Relaxed structures from a DFT study of the etch step (*N)2(*NH)Zr(NH2) + HCl(g) → (*N)2(*NH)ZrCl + NH3(g) (HCl replacing NH2; Zr in place of the reacting Si atom; the site also has a dative bond to *NH) on β-Si3N4(0001) with 6.0 NH2 and 6.0 NH per nm²

They can include metastable forms, forms that only their symmetry keeps from distorting, and reference structures, such as a clean host or a free molecule. Many lattices were held, and may come from another functional. Learned potentials proposed many of the starting structures, and made any amorphous part.

A slab (1 Cl, 46 H, 69 N, 44 Si and 1 Zr atoms), relaxed in r2SCAN+rVV10 with the first 60 atoms held:
161
Lattice="13.1581 0 0 -6.5791 11.3953 0 0 0 25" pbc="T T F"
H 10.907 0.976 6
H 6.859 1.361 6
H 1.971 1.461 6
H 4.328 4.775 6
H 0.28 5.159 6
H 8.55 5.26 6
H -2.251 8.573 6
H 6.859 8.958 6
H 1.971 9.058 6
H 4.546 1.866 6.36
H -0.657 2.727 6.36
H 9.269 3.005 6.359
H -2.033 5.664 6.36
H 5.922 6.525 6.36
H 2.689 6.803 6.359
H 4.546 9.463 6.36
H -0.657 10.323 6.36
H -3.89 10.602 6.359
N 8.772 0 7.197
Si 10.487 0.212 7.197
Si 7.731 1.379 7.197
Si 1.52 2.207 7.197
N -0.203 2.392 7.197
N 4.609 2.426 7.197
N 8.752 2.779 7.197
N 2.193 3.798 7.197
Si 3.908 4.011 7.197
Si 1.152 5.177 7.197
Si 8.099 6.006 7.197
N -1.97 6.225 7.197
N 6.376 6.191 7.197
N 2.173 6.577 7.197
N -4.386 7.597 7.197
Si -2.672 7.809 7.197
Si 7.731 8.975 7.197
Si 1.52 9.804 7.197
N -0.203 9.989 7.197
N 4.609 10.023 7.197
N -4.406 10.375 7.197
N 4.386 0 8.649
N 10.985 1.02 8.649
N 1.97 1.372 8.649
N 6.783 1.406 8.649
Si 5.059 1.591 8.649
Si -1.152 2.42 8.649
Si 9.251 3.586 8.649
N -2.193 3.799 8.649
N 4.406 4.818 8.649
N 0.203 5.205 8.649
N 8.549 5.171 8.649
Si -1.52 5.389 8.649
Si 5.427 6.218 8.649
Si 2.672 7.384 8.649
N 4.386 7.597 8.649
N -2.173 8.617 8.649
N 1.97 8.969 8.649
N 6.782 9.003 8.649
Si 5.059 9.188 8.649
Si -1.152 10.017 8.649
Si -3.908 11.183 8.649
N 8.764 0.016 10.132
Si 10.488 0.213 10.105
Si 7.73 1.406 10.107
Si 1.511 2.204 10.113
N -0.217 2.394 10.098
N 4.609 2.414 10.092
N 8.751 2.808 10.105
N 2.198 3.801 10.145
Si 3.911 4.007 10.108
Si 1.157 5.185 10.117
Si 8.084 5.998 10.102
N -1.948 6.209 10.103
N 6.361 6.196 10.094
N 2.18 6.593 10.097
N 8.772 7.582 10.133
Si -2.665 7.788 10.097
Si 7.737 8.966 10.095
Si 1.517 9.815 10.095
N -0.207 9.98 10.085
N 4.612 10.019 10.09
N -4.364 10.327 10.066
N 1.995 1.313 11.469
Si 5.041 1.562 11.532
Si 2.667 7.412 11.549
N -2.171 8.601 11.549
N 1.966 8.993 11.548
Si -1.142 9.982 11.537
Si -3.888 11.171 11.486
N 10.967 1.018 11.557
N 6.772 1.44 11.569
Si -1.136 2.403 11.577
Si 9.258 3.617 11.565
N 4.429 4.806 11.568
N 0.234 5.209 11.586
N 8.534 5.191 11.568
Si -1.483 5.383 11.572
Si 5.417 6.224 11.555
N 4.39 7.614 11.644
N 6.803 9.058 11.558
Si 5.074 9.205 11.554
N -2.173 11.355 11.62
N -2.183 3.801 11.663
N 4.402 2.377 12.911
N -2.027 6.263 12.944
N 6.433 6.285 12.931
N 2.152 6.562 12.929
N -0.147 9.998 12.927
N 4.564 10.072 12.936
Si 10.474 0.248 13.028
Si 7.727 1.38 13.011
N -0.146 2.327 12.955
N 8.743 2.75 12.953
Si 8.127 6.07 13.009
Si -2.673 7.839 13.013
Si 7.718 9.041 13.029
Si 1.551 9.809 13.016
N -4.426 10.462 12.984
Si 3.926 4.042 13.05
Si 1.155 5.169 13.082
N 8.756 0.012 13.176
N -4.384 7.675 13.173
N 2.254 3.873 13.308
Zr 1.807 1.875 13.464
H 9.515 2.673 13.62
H -2.464 5.634 13.62
H 6.107 7.001 13.583
H 4.196 9.435 13.642
H -3.62 10.278 13.588
H -0.539 10.611 13.635
H 4.908 2.042 13.725
H -0.628 2.779 13.729
H 2.826 6.66 13.682
N 6.714 1.409 14.447
H 5.481 5.184 14.442
N 8.694 5.247 14.418
N -2.23 8.765 14.42
N 2.087 8.988 14.439
N 6.725 8.959 14.439
N 10.847 1.126 14.461
H 8.431 4.276 14.527
N 4.628 4.644 14.497
N 0.254 5.245 14.531
H -0.606 5.767 14.57
H 1.685 8.084 14.648
H -1.233 8.854 14.579
H 6.097 9.737 14.599
H 4.152 0.351 14.82
H 11.803 1.254 14.778
H 6.505 2.342 14.793
N 3.322 0.851 15.134
H 7.128 0.884 15.21
H 10.254 0.894 15.247
H 0.269 4.451 15.157
H 4 4.977 15.215
H 8.61 5.755 15.288
H -2.679 8.409 15.257
H 7.236 8.739 15.285
H 2.155 9.563 15.268
H 2.755 0.228 15.701
H 3.63 1.592 15.761
Cl 0.68 1.849 15.854

A slab (1 Cl, 43 H, 68 N, 44 Si and 1 Zr atoms), relaxed in r2SCAN+rVV10 with the first 60 atoms held:
157
Lattice="13.1581 0 0 -6.5791 11.3953 0 0 0 25" pbc="T T F"
H 10.907 0.976 6
H 6.859 1.361 6
H 1.971 1.461 6
H 4.328 4.775 6
H 0.28 5.159 6
H 8.55 5.26 6
H -2.251 8.573 6
H 6.859 8.958 6
H 1.971 9.058 6
H 4.546 1.866 6.36
H -0.657 2.727 6.36
H 9.269 3.005 6.359
H -2.033 5.664 6.36
H 5.922 6.525 6.36
H 2.689 6.803 6.359
H 4.546 9.463 6.36
H -0.657 10.323 6.36
H -3.89 10.602 6.359
N 8.772 0 7.197
Si 10.487 0.212 7.197
Si 7.731 1.379 7.197
Si 1.52 2.207 7.197
N -0.203 2.392 7.197
N 4.609 2.426 7.197
N 8.752 2.779 7.197
N 2.193 3.798 7.197
Si 3.908 4.011 7.197
Si 1.152 5.177 7.197
Si 8.099 6.006 7.197
N -1.97 6.225 7.197
N 6.376 6.191 7.197
N 2.173 6.577 7.197
N -4.386 7.597 7.197
Si -2.672 7.809 7.197
Si 7.731 8.975 7.197
Si 1.52 9.804 7.197
N -0.203 9.989 7.197
N 4.609 10.023 7.197
N -4.406 10.375 7.197
N 4.386 0 8.649
N 10.985 1.02 8.649
N 1.97 1.372 8.649
N 6.783 1.406 8.649
Si 5.059 1.591 8.649
Si -1.152 2.42 8.649
Si 9.251 3.586 8.649
N -2.193 3.799 8.649
N 4.406 4.818 8.649
N 0.203 5.205 8.649
N 8.549 5.171 8.649
Si -1.52 5.389 8.649
Si 5.427 6.218 8.649
Si 2.672 7.384 8.649
N 4.386 7.597 8.649
N -2.173 8.617 8.649
N 1.97 8.969 8.649
N 6.782 9.003 8.649
Si 5.059 9.188 8.649
Si -1.152 10.017 8.649
Si -3.908 11.183 8.649
N 8.766 0.019 10.139
Si 10.491 0.213 10.107
Si 7.728 1.409 10.113
Si 1.509 2.21 10.095
N -0.219 2.397 10.106
N 4.61 2.412 10.099
N 8.753 2.809 10.107
N 2.198 3.804 10.142
Si 3.915 4.004 10.109
Si 1.159 5.19 10.112
Si 8.084 5.997 10.103
N -1.952 6.211 10.099
N 6.36 6.191 10.095
N 2.182 6.596 10.1
N 8.77 7.579 10.131
Si -2.668 7.791 10.097
Si 7.736 8.961 10.095
Si 1.518 9.816 10.096
N -0.204 9.98 10.084
N 4.612 10.018 10.092
N -4.359 10.315 10.057
N 2.01 1.292 11.422
Si 5.04 1.562 11.548
N -2.172 8.603 11.547
Si -1.138 9.979 11.539
Si -3.87 11.148 11.473
N 10.983 1.014 11.564
N 6.771 1.452 11.577
Si -1.142 2.408 11.59
Si 9.257 3.62 11.569
N 4.433 4.794 11.575
N 0.228 5.217 11.577
N 8.539 5.195 11.569
Si -1.492 5.392 11.568
Si 5.42 6.219 11.559
Si 2.669 7.418 11.555
N 4.391 7.61 11.643
N 1.964 8.994 11.552
N 6.805 9.061 11.559
Si 5.077 9.202 11.556
N -2.165 11.354 11.608
N -2.181 3.805 11.665
N 4.354 2.351 12.94
N -2.02 6.275 12.937
N 6.44 6.277 12.927
N 2.161 6.575 12.949
N -0.148 10 12.929
N 4.558 10.067 12.935
Si 10.468 0.242 13.028
Si 7.725 1.387 13.026
N -0.165 2.352 13.002
N 8.746 2.753 12.956
Si 8.134 6.077 13.011
Si -2.67 7.85 13.022
Si 7.723 9.05 13.033
Si 1.547 9.814 13.02
N -4.43 10.477 12.971
Si 3.918 4.043 13.054
Si 1.153 5.187 13.055
N 8.755 0.016 13.179
N -4.381 7.682 13.169
N 2.239 3.892 13.292
Zr 1.796 1.887 13.359
H 9.514 2.678 13.627
H -2.419 5.647 13.636
H 2.911 6.551 13.638
H 6.094 6.958 13.605
H 4.18 9.43 13.637
H -3.664 10.378 13.645
H -0.571 10.579 13.648
H -0.488 3.076 13.654
H 4.798 1.956 13.771
N 6.712 1.417 14.441
N 4.546 4.813 14.448
N 0.13 5.115 14.441
N 8.696 5.254 14.42
N -2.232 8.762 14.421
N 2.099 9.006 14.44
N 6.731 8.968 14.44
N 10.862 1.128 14.454
H 8.439 4.282 14.531
H 5.51 5.105 14.499
H 11.831 1.342 14.647
H -0.547 5.848 14.595
H 1.781 8.063 14.614
H -1.251 8.873 14.637
H 6.094 9.742 14.581
H 6.478 2.331 14.813
H 7.023 0.829 15.204
H 10.373 0.828 15.287
H 4.151 4.535 15.336
H 0.591 4.834 15.296
H 8.623 5.765 15.289
H -2.767 8.549 15.253
H 7.262 8.802 15.287
H 2.119 9.563 15.283
Cl 2.188 1.154 15.689
